Relaxed structures from a DFT study of CC(O)CHCO adsorbed on Co(0001)

They can include metastable forms and reference structures, such as a clean host or a free molecule. Learned potentials proposed many of the starting structures, and made any amorphous part.

A slab (C4Co64HO2, net moment 101.4 μB), relaxed in rev-vdW-DF2 with the first 32 atoms held:
71
Lattice="9.913 0 0 -4.9565 8.5849 0 0 0 22.5" pbc="T T F"
Co 0 1.431 6
Co 2.478 1.431 6
Co 4.957 1.431 6
Co 7.435 1.431 6
Co -1.239 3.577 6
Co 1.239 3.577 6
Co 3.717 3.577 6
Co 6.196 3.577 6
Co -2.478 5.723 6
Co 0 5.723 6
Co 2.478 5.723 6
Co 4.957 5.723 6
Co -3.717 7.87 6
Co -1.239 7.87 6
Co 1.239 7.87 6
Co 3.717 7.87 6
Co 1.239 0.715 8.001
Co 3.717 0.715 8.001
Co 6.196 0.715 8.001
Co 8.674 0.715 8.001
Co 0 2.862 8.001
Co 2.478 2.862 8.001
Co 4.957 2.862 8.001
Co 7.435 2.862 8.001
Co -1.239 5.008 8.001
Co 1.239 5.008 8.001
Co 3.717 5.008 8.001
Co 6.196 5.008 8.001
Co -2.478 7.154 8.001
Co 0 7.154 8.001
Co 2.478 7.154 8.001
Co 4.957 7.154 8.001
Co 2.486 1.381 9.966
Co 4.947 1.415 10.02
Co 7.436 1.427 10.034
Co 1.188 3.608 9.976
Co 3.785 3.611 9.957
Co -3.714 7.87 10.037
Co -1.241 7.867 10.05
Co 1.242 7.864 10.038
Co 3.721 7.867 10.032
Co 0.018 1.443 10.084
Co -1.228 3.572 10.058
Co 6.218 3.596 10.054
Co -2.496 5.724 10.051
Co 0.001 5.73 10.057
Co 2.475 5.709 10.063
Co 4.965 5.721 10.078
Co 2.498 2.902 11.698
Co 6.179 0.717 11.967
Co 8.684 0.715 11.977
Co 4.993 2.842 11.979
Co 7.452 2.83 11.971
Co -1.271 5.036 11.964
Co 3.68 4.984 12.048
Co 2.477 7.146 11.973
Co -2.478 7.168 11.981
Co -0.006 7.182 11.982
Co 4.949 7.185 11.973
Co 1.251 0.726 12.088
Co 3.722 0.759 12.111
Co -0.016 2.869 12.105
Co 1.191 5.027 12.079
Co 6.206 5.018 12.124
C 2.474 1.726 13.157
C 4.695 3.89 13.548
C 2.297 3.081 13.659
O 1.027 3.59 13.684
C 3.358 4.026 14.032
O 5.727 4.532 13.99
H 3.144 4.745 14.832

A slab (C4Co64HO2, net moment 101.7 μB), relaxed in rev-vdW-DF2 with the first 32 atoms held:
71
Lattice="9.913 0 0 -4.9565 8.5849 0 0 0 22.5" pbc="T T F"
Co 0 1.431 6
Co 2.478 1.431 6
Co 4.957 1.431 6
Co 7.435 1.431 6
Co -1.239 3.577 6
Co 1.239 3.577 6
Co 3.717 3.577 6
Co 6.196 3.577 6
Co -2.478 5.723 6
Co 0 5.723 6
Co 2.478 5.723 6
Co 4.957 5.723 6
Co -3.717 7.87 6
Co -1.239 7.87 6
Co 1.239 7.87 6
Co 3.717 7.87 6
Co 1.239 0.715 8.001
Co 3.717 0.715 8.001
Co 6.196 0.715 8.001
Co 8.674 0.715 8.001
Co 0 2.862 8.001
Co 2.478 2.862 8.001
Co 4.957 2.862 8.001
Co 7.435 2.862 8.001
Co -1.239 5.008 8.001
Co 1.239 5.008 8.001
Co 3.717 5.008 8.001
Co 6.196 5.008 8.001
Co -2.478 7.154 8.001
Co 0 7.154 8.001
Co 2.478 7.154 8.001
Co 4.957 7.154 8.001
Co 2.463 1.427 10.046
Co 7.428 1.362 9.969
Co -1.182 3.605 9.966
Co 1.269 3.581 10.011
Co 6.142 3.6 9.988
Co 0.002 5.721 10.042
Co 2.483 5.726 10.04
Co 4.964 5.727 10.041
Co -1.236 7.862 10.026
Co 3.726 7.869 10.05
Co 0.005 1.421 10.063
Co 4.96 1.438 10.063
Co 3.73 3.575 10.05
Co -2.474 5.708 10.058
Co -3.712 7.885 10.052
Co 1.235 7.867 10.055
Co 7.46 2.861 11.704
Co 3.683 0.687 11.95
Co 8.621 0.752 12.043
Co 0.023 2.908 11.992
Co 2.497 2.88 11.958
Co 1.226 5.008 11.973
Co 3.733 5.016 11.977
Co -2.473 7.14 11.969
Co -0.014 7.134 11.981
Co 4.956 7.145 11.973
Co 2.475 7.161 11.979
Co 1.256 0.718 12.116
Co 6.138 0.708 12.066
Co 4.941 2.847 12.112
Co 6.221 5.013 12.098
Co -1.26 4.978 12.151
C 7.409 4.005 13.204
C -0.291 1.827 13.536
O 5.971 2.141 13.695
C 7.238 2.647 13.685
O 0.748 1.175 13.955
C 8.298 1.698 14.047
H 8.091 0.975 14.846

A slab (C4Co64HO2, net moment 101.6 μB), relaxed in rev-vdW-DF2 with the first 32 atoms held:
71
Lattice="9.913 0 0 -4.9565 8.5849 0 0 0 22.5" pbc="T T F"
Co 0 1.431 6
Co 2.478 1.431 6
Co 4.957 1.431 6
Co 7.435 1.431 6
Co -1.239 3.577 6
Co 1.239 3.577 6
Co 3.717 3.577 6
Co 6.196 3.577 6
Co -2.478 5.723 6
Co 0 5.723 6
Co 2.478 5.723 6
Co 4.957 5.723 6
Co -3.717 7.87 6
Co -1.239 7.87 6
Co 1.239 7.87 6
Co 3.717 7.87 6
Co 1.239 0.715 8.001
Co 3.717 0.715 8.001
Co 6.196 0.715 8.001
Co 8.674 0.715 8.001
Co 0 2.862 8.001
Co 2.478 2.862 8.001
Co 4.957 2.862 8.001
Co 7.435 2.862 8.001
Co -1.239 5.008 8.001
Co 1.239 5.008 8.001
Co 3.717 5.008 8.001
Co 6.196 5.008 8.001
Co -2.478 7.154 8.001
Co 0 7.154 8.001
Co 2.478 7.154 8.001
Co 4.957 7.154 8.001
Co 0.009 1.431 10.032
Co 2.489 1.44 10.027
Co 4.963 1.439 10.018
Co 7.438 1.449 10.036
Co -1.246 3.566 10.043
Co 1.242 3.575 10.038
Co 3.723 3.57 10.029
Co -2.486 5.718 10.038
Co 0 5.716 10.03
Co 2.486 5.723 10.04
Co 4.97 5.713 10.036
Co 1.242 7.844 10.019
Co -3.707 7.873 10.024
Co -1.225 7.875 10.036
Co 3.718 7.867 10.029
Co 6.204 3.578 10.078
Co 6.253 0.643 11.945
Co 4.966 7.175 11.947
Co 1.262 0.724 11.966
Co 3.68 0.685 12.025
Co 8.723 0.716 11.955
Co 0.009 2.854 11.978
Co 2.466 2.87 11.979
Co -1.223 5.003 11.955
Co 1.239 4.995 11.971
Co 3.698 5.013 11.959
Co 6.198 5.071 12.036
Co -0.012 7.117 11.972
Co 2.495 7.137 11.988
Co -2.463 7.178 11.957
Co 7.477 2.836 12.094
Co 4.946 2.938 12.104
C 4.921 1.395 13.134
C 6.102 3.549 13.588
C 6.155 1.191 13.92
O 6.141 4.776 13.967
O 6.625 0.01 14.088
C 6.848 2.458 14.148
H 7.581 2.587 14.948

A slab (C4Co64HO2, net moment 102 μB), relaxed in rev-vdW-DF2 with the first 32 atoms held:
71
Lattice="9.913 0 0 -4.9565 8.5849 0 0 0 22.5" pbc="T T F"
Co 0 1.431 6
Co 2.478 1.431 6
Co 4.957 1.431 6
Co 7.435 1.431 6
Co -1.239 3.577 6
Co 1.239 3.577 6
Co 3.717 3.577 6
Co 6.196 3.577 6
Co -2.478 5.723 6
Co 0 5.723 6
Co 2.478 5.723 6
Co 4.957 5.723 6
Co -3.717 7.87 6
Co -1.239 7.87 6
Co 1.239 7.87 6
Co 3.717 7.87 6
Co 1.239 0.715 8.001
Co 3.717 0.715 8.001
Co 6.196 0.715 8.001
Co 8.674 0.715 8.001
Co 0 2.862 8.001
Co 2.478 2.862 8.001
Co 4.957 2.862 8.001
Co 7.435 2.862 8.001
Co -1.239 5.008 8.001
Co 1.239 5.008 8.001
Co 3.717 5.008 8.001
Co 6.196 5.008 8.001
Co -2.478 7.154 8.001
Co 0 7.154 8.001
Co 2.478 7.154 8.001
Co 4.957 7.154 8.001
Co 0.004 1.44 10.021
Co 2.487 1.447 10.048
Co 4.958 1.424 9.994
Co 7.434 1.427 10.027
Co -1.235 3.576 10.036
Co 6.202 3.586 10.048
Co 0 5.715 10.031
Co 2.475 5.72 10.016
Co -1.25 7.848 10.028
Co -3.702 7.873 10.028
Co 1.236 7.863 10.026
Co 3.719 7.869 10.021
Co 1.259 3.564 10.061
Co 3.72 3.569 10.07
Co -2.491 5.71 10.066
Co 4.971 5.719 10.054
Co 4.968 7.214 11.949
Co 1.208 0.698 12.006
Co 3.786 0.661 11.981
Co 6.207 0.705 11.963
Co 8.687 0.725 11.962
Co 5.016 2.767 11.987
Co 7.453 2.845 11.97
Co -0.004 2.872 11.973
Co -1.251 5.002 11.978
Co 1.225 5.021 11.965
Co 3.703 5.105 11.973
Co -2.481 7.133 11.99
Co 0 7.142 11.967
Co 2.474 7.176 11.955
Co 6.168 4.981 12.118
Co 2.507 2.927 12.161
C 2.515 1.25 13.146
C 4.185 3.53 13.507
O 4.779 4.735 13.632
C 3.176 3.158 14.415
C 2.613 1.803 14.524
H 2.89 3.88 15.19
O 2.128 1.313 15.532

A slab (C4Co64HO2, net moment 101.4 μB), relaxed in rev-vdW-DF2 with the first 32 atoms held:
71
Lattice="9.913 0 0 -4.9565 8.5849 0 0 0 22.5" pbc="T T F"
Co 0 1.431 6
Co 2.478 1.431 6
Co 4.957 1.431 6
Co 7.435 1.431 6
Co -1.239 3.577 6
Co 1.239 3.577 6
Co 3.717 3.577 6
Co 6.196 3.577 6
Co -2.478 5.723 6
Co 0 5.723 6
Co 2.478 5.723 6
Co 4.957 5.723 6
Co -3.717 7.87 6
Co -1.239 7.87 6
Co 1.239 7.87 6
Co 3.717 7.87 6
Co 1.239 0.715 8.001
Co 3.717 0.715 8.001
Co 6.196 0.715 8.001
Co 8.674 0.715 8.001
Co 0 2.862 8.001
Co 2.478 2.862 8.001
Co 4.957 2.862 8.001
Co 7.435 2.862 8.001
Co -1.239 5.008 8.001
Co 1.239 5.008 8.001
Co 3.717 5.008 8.001
Co 6.196 5.008 8.001
Co -2.478 7.154 8.001
Co 0 7.154 8.001
Co 2.478 7.154 8.001
Co 4.957 7.154 8.001
Co 2.488 1.429 10.037
Co 4.967 1.438 10.029
Co 7.437 1.439 10.014
Co 0.011 1.454 10.028
Co 3.718 3.573 10.042
Co 6.202 3.569 10.034
Co -2.467 5.714 10.034
Co -0.006 5.717 10.036
Co 2.479 5.716 10.037
Co 4.963 5.717 10.034
Co 3.715 7.846 10.015
Co -3.714 7.869 10.025
Co -1.229 7.871 10.028
Co 1.252 7.874 10.039
Co -1.226 3.572 10.084
Co 1.232 3.565 10.053
Co 8.728 0.661 11.925
Co 1.257 0.712 11.964
Co 3.739 0.722 11.97
Co 6.17 0.689 12.037
Co 2.485 2.85 11.985
Co 4.946 2.867 11.98
Co 1.254 5.004 11.961
Co 3.72 5 11.976
Co 6.175 5.009 11.961
Co -1.241 5.069 12.021
Co 2.482 7.13 11.98
Co 4.966 7.145 11.96
Co -2.478 7.177 11.951
Co 0.018 7.178 11.958
Co 0.034 2.813 12.128
Co 7.434 2.905 12.107
C 7.464 1.337 13.134
C -1.328 3.545 13.575
O -1.314 4.779 13.936
C 8.495 1.231 14.237
C -0.611 2.473 14.198
O 8.632 0.278 14.996
H 0.11 2.667 14.999
